Relaxed structures: Ba2TlPCl2

Biaxial strain was applied to Ba2TlPCl2 in the (0001) plane. Positive strain is tensile. Indices refer to the conventional cell of the ordered crystal (P-6m2). The atoms and the rest of the lattice relaxed, so that the only stress is the imposed one.

Ba2TlPCl2 (P-6m2), relaxed in MS2 (GPAW):
{"group": "P-6m2", "cell": {"a": 4.491, "c": 11.921}, "sites": [["Ba", "2h", "1/3", "2/3", 0.1515], ["Cl", "2i", "2/3", "1/3", 0.3353], ["P", "1a", 0, 0, 0], ["Tl", "1d", "1/3", "2/3", 0.5]]}

Ba2TlPCl2 (P-6m2), +1.5% biaxial strain in the (0001) plane, relaxed in r2SCAN (VASP):
{"group": "P-6m2", "cell": {"a": 4.565, "c": 11.819}, "sites": [["Ba", "2h", "1/3", "2/3", 0.1516], ["Cl", "2i", "2/3", "1/3", 0.3341], ["P", "1a", 0, 0, 0], ["Tl", "1d", "1/3", "2/3", 0.5]]}

Ba2TlPCl2 (P-6m2), +1.5% biaxial strain in the (0001) plane, relaxed in PBEsol (VASP):
{"group": "P-6m2", "cell": {"a": 4.497, "c": 11.619}, "sites": [["Ba", "2h", "1/3", "2/3", 0.1528], ["Cl", "2i", "2/3", "1/3", 0.3343], ["P", "1a", 0, 0, 0], ["Tl", "1d", "1/3", "2/3", 0.5]]}

Ba2TlPCl2 (P-6m2), +1.5% biaxial strain in the (0001) plane, relaxed in MS2 (GPAW):
{"group": "P-6m2", "cell": {"a": 4.558, "c": 11.808}, "sites": [["Ba", "2h", "1/3", "2/3", 0.152], ["Cl", "2i", "2/3", "1/3", 0.3356], ["P", "1a", 0, 0, 0], ["Tl", "1d", "1/3", "2/3", 0.5]]}

Ba2TlPCl2 (P-6m2), +3% biaxial strain in the (0001) plane, relaxed in r2SCAN (VASP) (doubtful):
{"group": "P-6m2", "cell": {"a": 4.633, "c": 11.715}, "sites": [["Ba", "2h", "1/3", "2/3", 0.1522], ["Cl", "2i", "2/3", "1/3", 0.3343], ["P", "1a", 0, 0, 0], ["Tl", "1d", "1/3", "2/3", 0.5]]}

Ba2TlPCl2 (P-6m2), +3% biaxial strain in the (0001) plane, relaxed in PBEsol (VASP):
{"group": "P-6m2", "cell": {"a": 4.563, "c": 11.506}, "sites": [["Ba", "2h", "1/3", "2/3", 0.1535], ["Cl", "2i", "2/3", "1/3", 0.3345], ["P", "1a", 0, 0, 0], ["Tl", "1d", "1/3", "2/3", 0.5]]}

Ba2TlPCl2 (P-6m2), +3% biaxial strain in the (0001) plane, relaxed in MS2 (GPAW):
{"group": "P-6m2", "cell": {"a": 4.626, "c": 11.705}, "sites": [["Ba", "2h", "1/3", "2/3", 0.1526], ["Cl", "2i", "2/3", "1/3", 0.3358], ["P", "1a", 0, 0, 0], ["Tl", "1d", "1/3", "2/3", 0.5]]}

Ba2TlPCl2 (P-6m2), +4.5% biaxial strain in the (0001) plane, relaxed in r2SCAN (VASP) (doubtful):
{"group": "P-6m2", "cell": {"a": 4.7, "c": 11.622}, "sites": [["Ba", "2h", "1/3", "2/3", 0.1528], ["Cl", "2i", "2/3", "1/3", 0.3344], ["P", "1a", 0, 0, 0], ["Tl", "1d", "1/3", "2/3", 0.5]]}

Ba2TlPCl2 (P-6m2), +4.5% biaxial strain in the (0001) plane, relaxed in PBEsol (VASP):
{"group": "P-6m2", "cell": {"a": 4.63, "c": 11.403}, "sites": [["Ba", "2h", "1/3", "2/3", 0.1543], ["Cl", "2i", "2/3", "1/3", 0.3346], ["P", "1a", 0, 0, 0], ["Tl", "1d", "1/3", "2/3", 0.5]]}

Ba2TlPCl2 (P-6m2), +4.5% biaxial strain in the (0001) plane, relaxed in MS2 (GPAW):
{"group": "P-6m2", "cell": {"a": 4.693, "c": 11.612}, "sites": [["Ba", "2h", "1/3", "2/3", 0.1533], ["Cl", "2i", "2/3", "1/3", 0.3359], ["P", "1a", 0, 0, 0], ["Tl", "1d", "1/3", "2/3", 0.5]]}

Ba2TlPCl2 (P-6m2), +4.5% biaxial strain in the (0001) plane, other dimensions held, relaxed in r2SCAN (VASP):
{"group": "P-6m2", "cell": {"a": 4.7, "c": 11.935}, "sites": [["Ba", "2h", "1/3", "2/3", 0.1502], ["Cl", "2i", "2/3", "1/3", 0.3334], ["P", "1a", 0, 0, 0], ["Tl", "1d", "1/3", "2/3", 0.5]]}

Ba2TlPCl2 (P-6m2), +4.5% biaxial strain in the (0001) plane, other dimensions held, relaxed in PBEsol (VASP):
{"group": "P-6m2", "cell": {"a": 4.63, "c": 11.743}, "sites": [["Ba", "2h", "1/3", "2/3", 0.1514], ["Cl", "2i", "2/3", "1/3", 0.3336], ["P", "1a", 0, 0, 0], ["Tl", "1d", "1/3", "2/3", 0.5]]}

Ba2TlPCl2 (P-6m2), +4.5% biaxial strain in the (0001) plane, other dimensions held, relaxed in MS2 (GPAW):
{"group": "P-6m2", "cell": {"a": 4.693, "c": 11.923}, "sites": [["Ba", "2h", "1/3", "2/3", 0.1506], ["Cl", "2i", "2/3", "1/3", 0.3349], ["P", "1a", 0, 0, 0], ["Tl", "1d", "1/3", "2/3", 0.5]]}
